Relaxed point defects in GaAlTe2 (P-6m2)

Each is one defect in a periodic cell, named by the atoms that it adds and removes. Nearby atoms may have rearranged, and its site needn't be the most stable one. Unless it was free, the lattice is the bulk crystal's, which may come from another functional.

One interstitial Al atom (Al15Ga14Te28, charge -3), loosely relaxed in r2SCAN+rVV10:
57
Lattice="8.1522 7.06 0 -2.0381 10.5901 0 0 0 17.1422" pbc="T T T"
Ga 2.496 4.493 0.866
Ga 3.584 6.79 0.881
Ga 6.339 10.408 1.044
Ga 0.014 7.071 1.054
Ga 2.145 10.827 1.153
Ga 8.112 7.14 1.3
Ga 4.075 14.129 1.353
Al 1.007 12.89 1.906
Te 5.729 7.956 2.129
Te 0.164 4.734 2.266
Te 1.941 8.39 2.299
Te 4.433 11.654 2.311
Te 6.187 15.306 2.348
Te 1.113 1.347 3.267
Te 4.407 4.147 3.284
Te 0.042 6.978 6.037
Te 2.058 10.513 6.023
Te 6.162 10.5 6.038
Te 4.108 6.973 6.074
Te 4.185 13.993 6.137
Te 2.06 3.467 6.161
Te 6.061 17.501 6.229
Al 0.056 9.312 7.336
Al 4.116 9.345 7.311
Al 2.116 12.843 7.34
Al 0.013 2.268 7.38
Al 6.073 5.731 7.441
Al 2.067 5.843 7.371
Al 6.247 12.812 7.396
Al 0.037 2.29 9.918
Al 2.073 5.847 9.92
Al 0.063 9.355 9.882
Al 4.118 9.364 9.866
Al 6.221 12.85 9.913
Al 2.12 12.895 9.88
Al 6.111 5.783 9.966
Te 2.081 10.558 11.147
Te 2.087 3.475 11.15
Te 0.035 7.033 11.191
Te 4.092 7.04 11.194
Te -1.999 10.509 11.154
Te 6.128 10.512 11.182
Te 4.147 14.021 11.197
Te -0.144 4.898 14.323
Te 4.17 4.814 14.372
Te 1.945 8.38 14.386
Te 6.213 8.324 14.531
Te 0.032 11.894 14.655
Te 4.097 11.911 14.682
Te 6.025 15.441 14.794
Ga 1.988 3.855 15.674
Ga 4.033 7.213 15.653
Ga 0.026 7.137 15.762
Ga 6.208 10.662 15.768
Ga 2.102 10.609 15.874
Ga 0.076 0.181 15.988
Ga 3.906 14.26 16.017

One interstitial Te atom (Al14Ga14Te29, charge +2), loosely relaxed in r2SCAN+rVV10:
57
Lattice="8.1522 7.06 0 -2.0381 10.5901 0 0 0 17.1422" pbc="T T T"
Ga 2.019 3.553 1.213
Ga 0.006 7.02 1.211
Ga 4 7.029 1.206
Ga 8.107 7.054 1.206
Ga 2.042 10.572 1.211
Ga 6.103 10.635 1.2
Ga 4.015 14.118 1.206
Te 6.023 8.264 2.381
Te -0.027 11.769 2.415
Te 6.084 15.256 2.4
Te -0.027 4.692 2.504
Te 4.037 4.706 2.497
Te 1.993 8.234 2.484
Te 4.056 11.781 2.459
Te 7.933 6.994 5.332
Te 2.251 10.711 5.734
Te 2.178 3.59 5.953
Te 4.135 7.044 6.048
Te 0.067 7.071 5.979
Te 4.148 14.156 6.025
Te 6.132 10.601 6.174
Al -0.031 9.642 6.416
Al 0.132 2.159 6.642
Al 2.095 5.915 7.299
Al 6.291 5.948 7.254
Al 4 9.387 7.287
Al 2.137 12.913 7.287
Al 6.181 13.041 7.302
Te -0.49 11.181 8.569
Al 2.097 5.914 9.838
Al 4.001 9.383 9.849
Al 2.136 12.912 9.849
Al 6.182 13.042 9.833
Al 6.292 5.948 9.886
Al 0.135 2.155 10.498
Al -0.032 9.642 10.722
Te 6.134 10.599 10.956
Te 4.135 7.042 11.092
Te 4.15 14.154 11.111
Te 2.18 3.589 11.185
Te 0.069 7.071 11.156
Te 2.252 10.71 11.4
Te 7.932 6.991 11.811
Te -0.022 4.692 14.638
Te 4.039 4.707 14.641
Te 1.993 8.233 14.658
Te -0.029 11.768 14.721
Te 4.056 11.782 14.684
Te 6.083 15.261 14.733
Te 6.028 8.262 14.753
Ga 2.023 3.551 15.927
Ga 0.002 7.023 15.928
Ga 4.004 7.03 15.932
Ga 8.108 7.054 15.935
Ga 2.039 10.573 15.929
Ga 6.105 10.634 15.936
Ga 4.018 14.121 15.931

One interstitial Te atom (Al14Ga14Te29, charge +4), relaxed in r2SCAN+rVV10:
57
Lattice="8.1522 7.06 0 -2.0381 10.5901 0 0 0 17.1422" pbc="T T T"
Ga 1.947 3.586 1.007
Ga 2.072 10.518 1.047
Ga 4.166 14.093 1.05
Ga 0.004 7.05 1.205
Ga 4.026 7.248 1.178
Ga 6.287 10.537 1.163
Ga 5.965 17.494 1.163
Te 4.069 4.681 2.22
Te -0.024 11.774 2.208
Te 4.095 11.737 2.328
Te 0.045 4.701 2.503
Te 6.109 8.229 2.472
Te 1.989 8.287 2.502
Te 6.078 15.233 2.502
Te 1.933 12.971 4.168
Te 8.13 7.067 5.949
Te -0.011 7.099 5.996
Te 4.073 7.095 5.973
Te 6.146 10.611 5.974
Te 2.091 3.53 6.332
Te 2.013 10.676 6.287
Te 4.012 14.091 6.27
Al -0.078 2.279 7.325
Al 2.047 6.047 7.323
Al 6.102 5.997 7.311
Al -0.128 9.397 7.342
Al 4.188 9.406 7.302
Al 6.216 12.89 7.331
Al 2.059 12.958 7.72
Al 0.026 2.358 9.911
Al 2.051 5.861 9.901
Al 6.141 5.878 9.898
Al 0 9.449 9.918
Al 4.068 9.424 9.88
Al 6.108 12.946 9.913
Al 2.056 12.957 10.222
Te 0.013 7.068 11.097
Te 4.078 7.06 11.098
Te 6.107 10.579 11.119
Te 1.972 3.579 11.243
Te 8.143 7.082 11.16
Te 2.045 10.52 11.232
Te 4.155 14.175 11.247
Te -0.065 4.724 14.577
Te 4.083 4.701 14.594
Te 2.026 8.171 14.617
Te -0.009 11.747 14.595
Te 4.084 11.735 14.575
Te 6.156 15.298 14.612
Te 6.108 8.219 14.718
Ga 2.003 3.543 15.742
Ga 2.055 10.55 15.777
Ga 4.113 14.096 15.778
Ga 0.002 7.034 15.91
Ga 4.058 7.001 15.869
Ga -1.986 10.569 15.86
Ga 6.106 10.607 15.866

One interstitial Te atom (Al14Ga14Te29, charge -2), loosely relaxed in r2SCAN+rVV10:
57
Lattice="8.1522 7.06 0 -2.0381 10.5901 0 0 0 17.1422" pbc="T T T"
Ga 1.714 3.712 1.207
Ga 3.775 7.213 1.185
Ga 7.845 7.244 1.196
Ga -0.334 7.254 1.192
Ga 1.701 10.788 1.211
Ga 5.826 10.779 1.198
Ga 3.782 14.317 1.2
Te 1.718 8.399 2.413
Te 5.791 8.42 2.429
Te 3.764 11.955 2.426
Te -0.32 4.917 2.464
Te 3.755 4.877 2.457
Te -0.355 11.965 2.481
Te 5.788 15.492 2.487
Te 1.846 10.597 5.406
Te 4.346 6.958 5.764
Te 6.454 10.416 5.791
Te 2.391 3.507 6.011
Te 4.281 13.761 6.034
Te 0.208 6.952 6.124
Te -1.93 10.417 6.095
Al 0.304 2.33 7.121
Al 6.158 5.594 7.1
Al 2.414 5.893 7.218
Al 0.335 9.414 7.173
Al 2.216 12.485 7.199
Al 6.369 12.615 7.245
Al 5.713 8.469 7.731
Te 3.507 9.783 8.278
Al -0.135 2.225 9.628
Al 6.127 6.13 9.572
Al 0.255 9.468 9.742
Al 2.265 5.87 9.771
Al 2.074 12.774 9.765
Al 6.202 12.811 9.781
Al 4.071 9.465 10.689
Te 4.13 14.105 10.844
Te 2.052 3.477 10.913
Te 0.136 7.044 10.906
Te -1.954 10.505 10.925
Te 4.203 6.906 11.32
Te 6.353 10.609 11.318
Te 1.876 10.7 11.521
Te 3.746 4.861 14.648
Te -0.34 11.973 14.644
Te 5.786 15.488 14.6
Te -0.305 4.925 14.653
Te 1.714 8.421 14.682
Te 5.798 8.427 14.681
Te 3.769 11.966 14.679
Ga 1.717 3.724 15.93
Ga 3.768 7.215 15.907
Ga 7.855 7.226 15.911
Ga -0.338 7.262 15.913
Ga 1.711 10.795 15.919
Ga 5.831 10.791 15.917
Ga 3.78 14.329 15.914

One interstitial Te atom (Al14Ga14Te29, charge -4), loosely relaxed in r2SCAN+rVV10:
57
Lattice="8.1522 7.06 0 -2.0381 10.5901 0 0 0 17.1422" pbc="T T T"
Ga 6.932 10.342 1.018
Ga 4.437 13.659 1.023
Ga 1.621 3.12 1.103
Ga 2.099 10.95 1.115
Ga 5.842 17.298 1.14
Ga 0.03 7.09 1.209
Ga 3.937 7.187 1.364
Te 4.723 11.336 2.137
Te 2.086 13.449 2.135
Te 6.137 8.2 2.396
Te 1.909 8.587 2.355
Te -0.543 11.485 2.504
Te 6.014 15.073 2.516
Te 0.393 4.877 2.628
Te 4.211 5.548 3.352
Te 2.004 3.552 6.046
Te -0.032 7.089 6
Te 8.083 7.103 5.983
Te 1.991 10.633 6.016
Te 6.074 10.656 5.998
Te 4.004 14.17 6.028
Te 4.015 7.22 6.264
Al -0.075 2.4 7.301
Al 1.971 5.909 7.329
Al 6.115 5.934 7.337
Al -0.07 9.456 7.264
Al 2.016 12.967 7.31
Al 6.068 13.023 7.305
Al 4.065 9.616 7.418
Al -0.041 9.424 9.809
Al 6.078 12.985 9.842
Al -0.092 2.379 9.851
Al 2.002 5.872 9.868
Al 6.12 5.892 9.858
Al 4.081 9.489 9.935
Al 2.037 12.925 9.86
Te 2.002 3.491 11.112
Te -0.033 7.078 11.119
Te 4.043 7.064 11.118
Te 8.131 7.072 11.136
Te 1.97 10.577 11.165
Te 6.095 10.642 11.222
Te 4.031 14.119 11.158
Te 0.065 4.729 14.459
Te 4.038 11.681 14.462
Te 6.168 15.235 14.509
Te 6.019 8.115 14.606
Te 2.068 8.153 14.625
Te -0.074 11.655 14.576
Te 4.092 4.609 14.766
Ga 6.222 10.562 15.796
Ga 4.223 13.971 15.794
Ga 1.933 3.418 15.858
Ga 0.021 7.013 15.887
Ga 2.043 10.557 15.865
Ga 6.027 17.547 15.868
Ga 4.041 6.991 16.051

One interstitial Te atom (Al14Ga14Te29, charge +1, atomic moments summing to 0.4 μB), loosely relaxed in r2SCAN+rVV10:
57
Lattice="8.1522 7.06 0 -2.0381 10.5901 0 0 0 17.1422" pbc="T T T"
Ga 2.035 3.558 1.213
Ga 0.034 7.016 1.206
Ga 4 7.045 1.205
Ga 8.117 7.046 1.207
Ga 2.054 10.565 1.211
Ga 6.097 10.651 1.2
Ga 4.017 14.094 1.2
Te 6.031 8.273 2.368
Te -0.012 11.769 2.407
Te 6.095 15.23 2.373
Te -0.019 4.692 2.497
Te 4.061 4.716 2.484
Te 2 8.237 2.503
Te 4.05 11.775 2.482
Te 7.946 6.952 5.281
Te 2.194 3.625 5.82
Te 2.228 10.703 5.824
Te 0.064 7.072 6.01
Te 4.132 7.046 6.083
Te 6.122 10.605 6.065
Te 4.147 14.152 6.098
Al -0.073 9.652 6.516
Al 0.151 2.157 6.552
Al 2.088 5.866 7.291
Al 6.326 5.979 7.256
Al 4.066 9.405 7.29
Al 2.049 12.955 7.285
Al 6.195 12.979 7.301
Te -0.729 11.326 8.566
Al 2.089 5.865 9.846
Al 4.07 9.401 9.845
Al 2.051 12.948 9.85
Al 6.197 12.978 9.834
Al 6.331 5.979 9.886
Al 0.155 2.142 10.592
Al -0.076 9.647 10.62
Te 4.148 14.151 11.037
Te 4.134 7.043 11.056
Te 0.065 7.068 11.131
Te 6.133 10.599 11.064
Te 2.195 3.619 11.311
Te 2.228 10.695 11.311
Te 7.945 6.942 11.873
Te 2 8.235 14.642
Te -0.014 4.688 14.65
Te 4.061 4.721 14.656
Te -0.018 11.764 14.721
Te 4.05 11.775 14.666
Te 6.041 8.264 14.754
Te 6.091 15.241 14.76
Ga 2.04 3.549 15.926
Ga 0.027 7.019 15.932
Ga 4.009 7.049 15.934
Ga 8.118 7.048 15.936
Ga 2.048 10.566 15.927
Ga 6.098 10.641 15.935
Ga 4.019 14.099 15.939

One interstitial Te atom (Al14Ga14Te29, charge +3, atomic moments summing to 0.6 μB), relaxed in r2SCAN+rVV10:
57
Lattice="8.1522 7.06 0 -2.0381 10.5901 0 0 0 17.1422" pbc="T T T"
Ga 4.07 14.049 0.927
Ga 1.634 3.377 0.971
Ga 7.883 6.915 1.064
Ga 3.854 7.273 1.138
Ga 1.746 10.544 1.084
Ga 6.077 10.505 1.146
Ga -0.206 7.03 1.153
Te 3.833 4.607 1.931
Te -0.336 11.69 2.315
Te 3.858 11.737 2.26
Te 5.94 8.182 2.431
Te 5.873 15.22 2.445
Te -0.159 4.688 2.453
Te 1.791 8.251 2.45
Te 2.093 13.391 4.086
Te 4.302 7.119 6.044
Te -1.848 10.622 6.042
Te 0.23 7.115 6.084
Te 6.323 10.655 6.075
Te 2.249 10.688 6.157
Te 2.314 3.6 6.354
Te 4.354 14.158 6.472
Al 0.131 2.327 7.353
Al 6.324 6.045 7.427
Al 2.292 6.088 7.408
Al 4.327 9.45 7.37
Al 0.169 9.464 7.364
Al 6.488 12.923 7.466
Al 2.302 12.921 7.636
Al 0.176 2.382 9.933
Al 0.174 9.441 9.935
Al 4.225 9.419 9.94
Al 2.225 5.906 9.966
Al 6.264 5.924 9.99
Al 6.304 12.943 10.025
Al 2.188 12.931 10.147
Te 2.145 3.576 11.234
Te 0.182 7.092 11.195
Te 4.223 7.085 11.231
Te -1.872 10.622 11.172
Te 6.262 10.572 11.194
Te 4.259 14.158 11.227
Te 2.19 10.545 11.263
Te -0.202 11.687 14.526
Te 5.996 15.254 14.485
Te -0.237 4.694 14.551
Te 3.878 4.663 14.6
Te 1.85 8.172 14.627
Te 5.922 8.194 14.639
Te 3.892 11.669 14.569
Ga 1.792 3.451 15.712
Ga 3.97 14.066 15.667
Ga 3.894 6.989 15.84
Ga 7.976 6.962 15.788
Ga 1.836 10.549 15.809
Ga 5.94 10.559 15.846
Ga -0.188 7.014 15.861

One interstitial Te atom (Al14Ga14Te29, charge -1, atomic moments summing to 0.4 μB), loosely relaxed in r2SCAN+rVV10:
57
Lattice="8.1522 7.06 0 -2.0381 10.5901 0 0 0 17.1422" pbc="T T T"
Ga 1.748 3.675 1.186
Ga -0.287 7.245 1.181
Ga 3.804 7.195 1.178
Ga 7.891 7.207 1.175
Ga 1.75 10.766 1.203
Ga 5.864 10.764 1.187
Ga 3.838 14.287 1.188
Te 3.793 4.836 2.419
Te -0.269 4.903 2.435
Te 1.759 8.386 2.417
Te 5.839 8.395 2.399
Te 3.809 11.936 2.427
Te -0.315 11.935 2.458
Te 5.833 15.468 2.48
Te 1.852 10.647 5.448
Te 4.268 6.894 5.676
Te 6.404 10.536 5.714
Te -1.953 10.478 6.05
Te 2.259 3.545 6.062
Te 0.15 7.021 6.126
Te 4.225 13.89 6.094
Al 0.171 2.341 7.154
Al 6.147 5.739 7.158
Al 2.331 5.949 7.236
Al 0.299 9.482 7.184
Al 2.13 12.596 7.172
Al 6.307 12.696 7.253
Al 5.505 8.599 7.353
Te 3.441 9.702 8.347
Al -0.048 2.314 9.716
Al 6.098 5.92 9.712
Al 2.243 5.918 9.789
Al 0.208 9.487 9.761
Al 2.059 12.732 9.754
Al 6.211 12.802 9.793
Al 4.071 9.424 10.754
Te 2.066 3.5 10.93
Te 0.107 7.066 10.929
Te -2.006 10.534 10.938
Te 4.112 14.047 10.895
Te 6.333 10.619 11.345
Te 4.19 6.869 11.374
Te 1.862 10.697 11.539
Te -0.303 11.938 14.643
Te 5.832 15.457 14.592
Te 3.793 4.827 14.667
Te -0.259 4.898 14.652
Te 1.761 8.394 14.675
Te 5.84 8.399 14.675
Te 3.814 11.933 14.676
Ga 1.755 3.686 15.919
Ga -0.291 7.239 15.905
Ga 3.81 7.192 15.904
Ga 7.892 7.193 15.897
Ga 1.755 10.766 15.914
Ga 5.876 10.763 15.911
Ga 3.835 14.293 15.909

Ga in place of one Al atom (Al13Ga15Te28, charge -2), relaxed in r2SCAN+rVV10:
56
Lattice="8.1522 7.06 0 -2.0381 10.5901 0 0 0 17.1422" pbc="T T T"
Ga 2.045 3.532 1.226
Ga -0.007 7.073 1.228
Ga 4.087 7.062 1.223
Ga 8.147 7.063 1.245
Ga 2.034 10.599 1.23
Ga 6.103 10.583 1.227
Ga 4.084 14.126 1.232
Te -0.014 4.71 2.475
Te 4.062 4.717 2.492
Te 2.032 8.241 2.482
Te 6.099 8.243 2.511
Te -0.014 11.774 2.502
Te 4.057 11.773 2.497
Te 6.104 15.301 2.512
Te 2.012 3.531 6.03
Te 0.009 7.11 5.992
Te 4.104 7.096 6.028
Te 8.13 7.151 6.04
Te 6.119 10.618 6.001
Te 4.02 14.139 6.035
Te 2.036 10.591 6.113
Al 2.031 5.88 7.236
Al 6.196 5.927 7.235
Al -0.116 9.468 7.24
Al 6.146 12.951 7.229
Al 4.149 9.435 7.294
Al 1.996 12.986 7.299
Ga -0.012 3.817 7.913
Al 1.986 5.804 9.768
Al 6.12 5.831 9.805
Al -0.034 9.378 9.801
Al 6.207 12.849 9.765
Al -0.002 2.286 9.858
Al 4.12 9.375 9.853
Al 2.039 12.938 9.856
Te 0.007 7.033 11.089
Te 4.067 7.001 11.083
Te 2.02 10.544 11.067
Te 4.108 14.065 11.086
Te 2.053 3.513 11.169
Te 6.093 10.575 11.186
Te 6.092 17.587 11.15
Te -0.013 4.716 14.684
Te 4.067 4.713 14.66
Te 2.03 8.247 14.668
Te 6.105 8.24 14.667
Te -0.018 11.771 14.684
Te 4.052 11.778 14.67
Te 6.107 15.303 14.669
Ga 2.046 3.541 15.937
Ga 0.004 7.074 15.939
Ga 4.08 7.063 15.931
Ga 8.147 7.06 15.95
Ga 2.037 10.595 15.941
Ga 6.103 10.593 15.935
Ga 4.076 14.132 15.939

Ga in place of one Te atom (Al14Ga15Te27, charge +1), relaxed in r2SCAN+rVV10:
56
Lattice="8.1522 7.06 0 -2.0381 10.5901 0 0 0 17.1422" pbc="T T T"
Ga 2.007 3.702 1.16
Ga 4.021 7.081 1.24
Ga -0.028 7.172 1.222
Ga 7.991 7.198 1.232
Ga 6.1 10.599 1.229
Ga 4.103 14.162 1.236
Ga 2.177 10.686 1.289
Ga 0.013 11.648 1.801
Te 0.001 4.722 2.467
Te 4.035 4.651 2.511
Te 2.002 8.279 2.514
Te 6.112 15.416 2.504
Te 6.007 8.251 2.56
Te 4.159 11.831 2.56
Te 2.037 3.515 6.01
Te 0 7.071 6.017
Te 4.075 7.066 6.038
Te -2.017 10.606 6.006
Te 2.032 10.603 6.01
Te 6.123 10.595 6.04
Te 4.074 14.132 6.027
Al 0.016 2.351 7.301
Al 2.038 5.875 7.279
Al 6.142 5.896 7.284
Al 0.014 9.42 7.295
Al 4.08 9.427 7.29
Al 2.046 12.946 7.295
Al 6.127 12.956 7.291
Al 2.04 5.874 9.843
Al 6.142 5.888 9.846
Al 0.019 2.354 9.864
Al 0.014 9.421 9.862
Al 4.086 9.423 9.855
Al 2.049 12.946 9.857
Al 6.127 12.953 9.851
Te 0.006 0.006 11.134
Te 2.044 3.535 11.131
Te 0.007 7.062 11.123
Te 4.076 7.055 11.092
Te 2.044 10.596 11.129
Te 6.123 10.601 11.118
Te 4.08 14.127 11.117
Te 6.057 8.21 14.633
Te -0.018 4.662 14.745
Te 4.069 4.652 14.717
Te 2.038 8.19 14.694
Te 0.001 11.64 14.712
Te 4.082 11.744 14.651
Te 6.088 15.264 14.668
Ga 2.044 3.396 15.856
Ga 4.077 7.012 15.949
Ga 8.069 7.019 15.936
Ga -0.011 7.053 15.934
Ga 6.073 10.528 15.939
Ga 4.101 14.064 15.95
Ga 2.136 10.521 15.989

Ga in place of one Te atom (Al14Ga15Te27, charge -3), loosely relaxed in r2SCAN+rVV10:
56
Lattice="8.1522 7.06 0 -2.0381 10.5901 0 0 0 17.1422" pbc="T T T"
Ga -0.033 7.038 1.232
Ga 4.064 7.035 1.19
Ga 6.1 10.572 1.226
Ga 4.073 14.067 1.231
Ga 1.68 10.736 1.428
Ga -1.754 10.76 1.433
Ga 2.046 3.086 1.533
Te -0.031 4.698 2.438
Te 4.086 4.706 2.435
Te 2.016 8.183 2.424
Te 6.063 8.224 2.428
Te 4.028 11.707 2.427
Te 6.071 15.274 2.439
Ga -0.041 11.65 2.982
Te 0.014 0.056 5.868
Te 2.056 10.653 5.899
Te 2.061 3.595 5.958
Te 0.017 7.093 5.985
Te 4.072 7.111 5.957
Te 6.129 10.639 5.967
Te 4.108 14.179 5.969
Al 0.029 2.373 7.192
Al 6.128 5.97 7.236
Al 0.015 9.487 7.171
Al 4.093 9.465 7.23
Al 2.078 12.99 7.207
Al 6.129 12.988 7.241
Al 2.079 5.925 7.254
Al 0.021 9.448 9.741
Al 0.02 2.355 9.757
Al 2.095 5.909 9.806
Al 6.103 5.889 9.791
Al 4.108 9.408 9.787
Al 2.073 12.969 9.771
Al 6.127 12.968 9.799
Te 0.021 7.096 11.042
Te -2.025 10.598 11.045
Te 2.05 10.606 11.041
Te 2.049 3.537 11.05
Te 4.098 7.084 11.127
Te 6.136 10.608 11.055
Te 4.085 14.133 11.098
Te 4.016 4.649 14.726
Te 0.017 4.659 14.737
Te 1.999 8.23 14.686
Te 6.095 8.209 14.666
Te -0.028 11.749 14.718
Te 4.039 11.733 14.679
Te 6.083 15.285 14.685
Ga -0.023 7.039 15.942
Ga 4.061 7.037 15.911
Ga 6.096 10.562 15.931
Ga 4.068 14.087 15.938
Ga 2.013 10.577 16.102
Ga 6.111 17.637 16.099
Ga 2.035 3.448 16.191

Al in place of one Ga atom (Al15Ga13Te28, charge -2), relaxed in r2SCAN+rVV10:
56
Lattice="8.1522 7.06 0 -2.0381 10.5901 0 0 0 17.1422" pbc="T T T"
Al 6.808 6.326 0.626
Ga 2.023 3.413 1.231
Ga -0.108 7.048 1.18
Ga 6.082 10.492 1.207
Ga 1.936 10.625 1.237
Ga 3.981 7.1 1.304
Ga 4.031 14.009 1.294
Te -0.044 4.671 2.406
Te -0.099 11.71 2.418
Te 6.039 15.304 2.448
Te 4.005 4.689 2.479
Te 1.86 8.245 2.483
Te 6.072 8.191 2.528
Te 4.045 11.648 2.523
Te 2.043 3.529 5.998
Te -0.003 7.055 6.009
Te 4.073 7.061 6.017
Te -2.032 10.587 6.012
Te 2.038 10.59 6.002
Te 6.122 10.586 6.016
Te 4.075 14.117 6.011
Al 0.023 2.351 7.282
Al 2.045 5.873 7.284
Al 6.126 5.881 7.282
Al 0.016 9.411 7.283
Al 4.083 9.417 7.284
Al 2.042 12.939 7.283
Al 6.123 12.941 7.284
Al 0.021 2.359 9.844
Al 2.054 5.877 9.844
Al 6.127 5.88 9.841
Al 0.027 9.407 9.846
Al 4.092 9.412 9.846
Al 2.049 12.935 9.849
Al 6.133 12.945 9.846
Te 2.048 3.531 11.13
Te 0.012 7.057 11.125
Te 4.082 7.059 11.116
Te -2.027 10.591 11.106
Te 2.051 10.583 11.131
Te 6.122 10.594 11.117
Te 4.081 14.119 11.118
Te 6.113 8.306 14.543
Te 0.118 11.808 14.602
Te 6.162 15.341 14.616
Te 0.012 4.705 14.705
Te 4.068 4.76 14.695
Te 4.1 11.877 14.73
Te 2.113 8.234 14.772
Ga 2.079 3.524 15.944
Ga 0.011 7.105 15.901
Ga 2.108 10.617 15.947
Ga 6.096 10.587 15.906
Ga 0.105 0.154 15.972
Ga 4.128 14.38 16.039
Ga 4.365 7.008 16.052

Al in place of one Te atom (Al15Ga14Te27, charge +1), relaxed in r2SCAN+rVV10:
56
Lattice="8.1522 7.06 0 -2.0381 10.5901 0 0 0 17.1422" pbc="T T T"
Al -0.063 11.735 0.748
Ga 1.818 3.605 1.191
Ga 3.918 6.87 1.189
Ga -0.071 6.967 1.22
Ga 1.976 10.359 1.225
Ga 6.006 10.569 1.238
Ga 3.926 13.994 1.212
Ga 7.898 6.89 1.252
Te 5.979 8.162 2.437
Te 3.947 4.564 2.501
Te 1.949 8.085 2.528
Te 3.921 11.679 2.51
Te 6.002 15.208 2.471
Te -0.147 4.668 2.566
Te 0.051 0.071 6.056
Te 2.077 3.586 6.095
Te 0.044 7.129 6.109
Te 4.119 7.123 6.095
Te 2.069 10.659 6.066
Te 6.146 10.651 6.097
Te 4.116 14.189 6.102
Al 0.049 2.407 7.356
Al 2.095 5.941 7.364
Al 6.181 5.961 7.356
Al 0.047 9.494 7.355
Al 4.106 9.481 7.35
Al 2.087 12.998 7.361
Al 6.163 13.004 7.358
Al 0.058 2.4 9.919
Al 2.098 5.941 9.926
Al 6.192 5.961 9.925
Al 0.049 9.493 9.916
Al 4.106 9.485 9.909
Al 2.088 13.003 9.926
Al 6.167 13.001 9.913
Te 0.059 0.069 11.224
Te 2.078 3.589 11.196
Te 0.043 7.13 11.161
Te 4.132 7.134 11.176
Te 6.151 10.638 11.161
Te 2.072 10.66 11.205
Te 4.128 14.188 11.175
Te -0.107 4.745 14.516
Te 4.146 4.718 14.515
Te 2.018 8.124 14.539
Te 4.13 11.768 14.563
Te 6.092 8.268 14.761
Te 6.086 15.3 14.754
Te 0.12 11.846 15.108
Ga 2.01 4.013 15.929
Ga 0.02 7.016 15.922
Ga 4.04 6.984 15.888
Ga 8.137 7.06 15.892
Ga 6.126 10.661 15.947
Ga 4.007 14.061 15.922
Ga 2.382 10.337 15.956

Al in place of one Te atom (Al15Ga14Te27, charge +3), relaxed in r2SCAN+rVV10:
56
Lattice="8.1522 7.06 0 -2.0381 10.5901 0 0 0 17.1422" pbc="T T T"
Ga 7.755 6.873 1.048
Ga 1.926 3.892 1.061
Ga 3.938 7.116 1.25
Ga 6.015 10.556 1.231
Ga -0.101 7.082 1.262
Ga 3.964 14.127 1.253
Ga 1.668 10.8 1.572
Te -0.094 4.66 2.531
Te 3.926 4.682 2.528
Te 6.043 8.203 2.525
Te 3.998 11.802 2.531
Te 6.025 15.341 2.54
Te 1.897 8.263 2.558
Al 0.496 11.575 3.979
Te 2.166 3.42 5.881
Te 0.086 7.065 5.922
Te 4.197 7.054 5.875
Te -1.825 10.635 5.863
Te 6.25 10.607 5.913
Te 4.19 14.099 5.932
Te 2.13 10.629 6.061
Al 2.158 5.914 7.132
Al 6.241 5.867 7.141
Al 0.109 2.357 7.231
Al 4.315 9.361 7.191
Al 6.239 12.937 7.243
Al 0.089 9.367 7.283
Al 2.192 13.02 7.312
Al 2.155 5.831 9.718
Al 6.297 5.91 9.735
Al 0.123 2.349 9.803
Al 0.117 9.426 9.836
Al 4.171 9.443 9.761
Al 6.236 12.939 9.799
Al 2.162 12.969 9.862
Te 4.182 7.05 10.922
Te 0.148 7.045 11.017
Te 6.206 10.579 11.039
Te 4.208 14.166 11.044
Te 2.131 3.549 11.068
Te -1.932 10.602 11.078
Te 2.155 10.597 11.069
Te -0.128 11.771 14.647
Te -0.187 4.735 14.669
Te 3.941 4.747 14.688
Te 5.921 8.264 14.663
Te 5.974 15.276 14.685
Te 1.863 8.346 14.88
Te 3.835 11.754 14.862
Ga 1.885 3.521 15.801
Ga 8.021 7.09 15.784
Ga -0.147 7.042 15.982
Ga 3.936 7.077 15.963
Ga 5.972 10.592 15.956
Ga 3.946 14.156 15.969
Ga 1.774 10.687 16.208

Al in place of one Te atom (Al15Ga14Te27, charge -1), relaxed in r2SCAN+rVV10:
56
Lattice="8.1522 7.06 0 -2.0381 10.5901 0 0 0 17.1422" pbc="T T T"
Ga -0.04 7.095 1.21
Ga 4.081 7.06 1.19
Ga 6.148 10.586 1.222
Ga 4.055 14.054 1.21
Ga 2.06 3.53 1.377
Ga 8.136 7.071 1.371
Ga 2.019 10.57 1.363
Al -0.01 11.768 1.97
Te 4.129 4.747 2.476
Te -0.026 4.768 2.464
Te 2.023 8.16 2.47
Te 6.041 8.261 2.494
Te 4.107 11.726 2.489
Te 6.04 15.259 2.467
Te 0.018 0.019 5.98
Te 2.04 3.528 5.984
Te -0.001 7.075 6.008
Te 4.079 7.074 6.013
Te 2.03 10.605 5.982
Te 6.121 10.601 6.007
Te 4.073 14.127 6.008
Al 0.015 2.36 7.273
Al 2.045 5.885 7.265
Al 6.137 5.895 7.263
Al 0.013 9.427 7.277
Al 4.082 9.432 7.267
Al 2.043 12.948 7.275
Al 6.124 12.953 7.277
Al 0.017 2.357 9.835
Al 2.046 5.881 9.827
Al 6.136 5.893 9.826
Al 0.015 9.425 9.839
Al 4.08 9.429 9.83
Al 2.044 12.948 9.837
Al 6.127 12.953 9.836
Te 0.006 0.009 11.112
Te 2.039 3.538 11.113
Te 0.007 7.069 11.104
Te 4.078 7.067 11.086
Te 2.04 10.602 11.118
Te 6.118 10.598 11.099
Te 4.077 14.131 11.102
Te -0.009 4.702 14.682
Te 4.066 4.689 14.67
Te 2.017 8.222 14.665
Te 6.102 8.24 14.658
Te 4.062 11.736 14.677
Te 6.085 15.303 14.671
Te -0.016 11.757 14.824
Ga -0.018 7.066 15.922
Ga 4.082 7.051 15.906
Ga 6.122 10.578 15.932
Ga 4.071 14.089 15.92
Ga 2.043 3.582 16.058
Ga 8.086 7.029 16.054
Ga 2.083 10.534 16.05
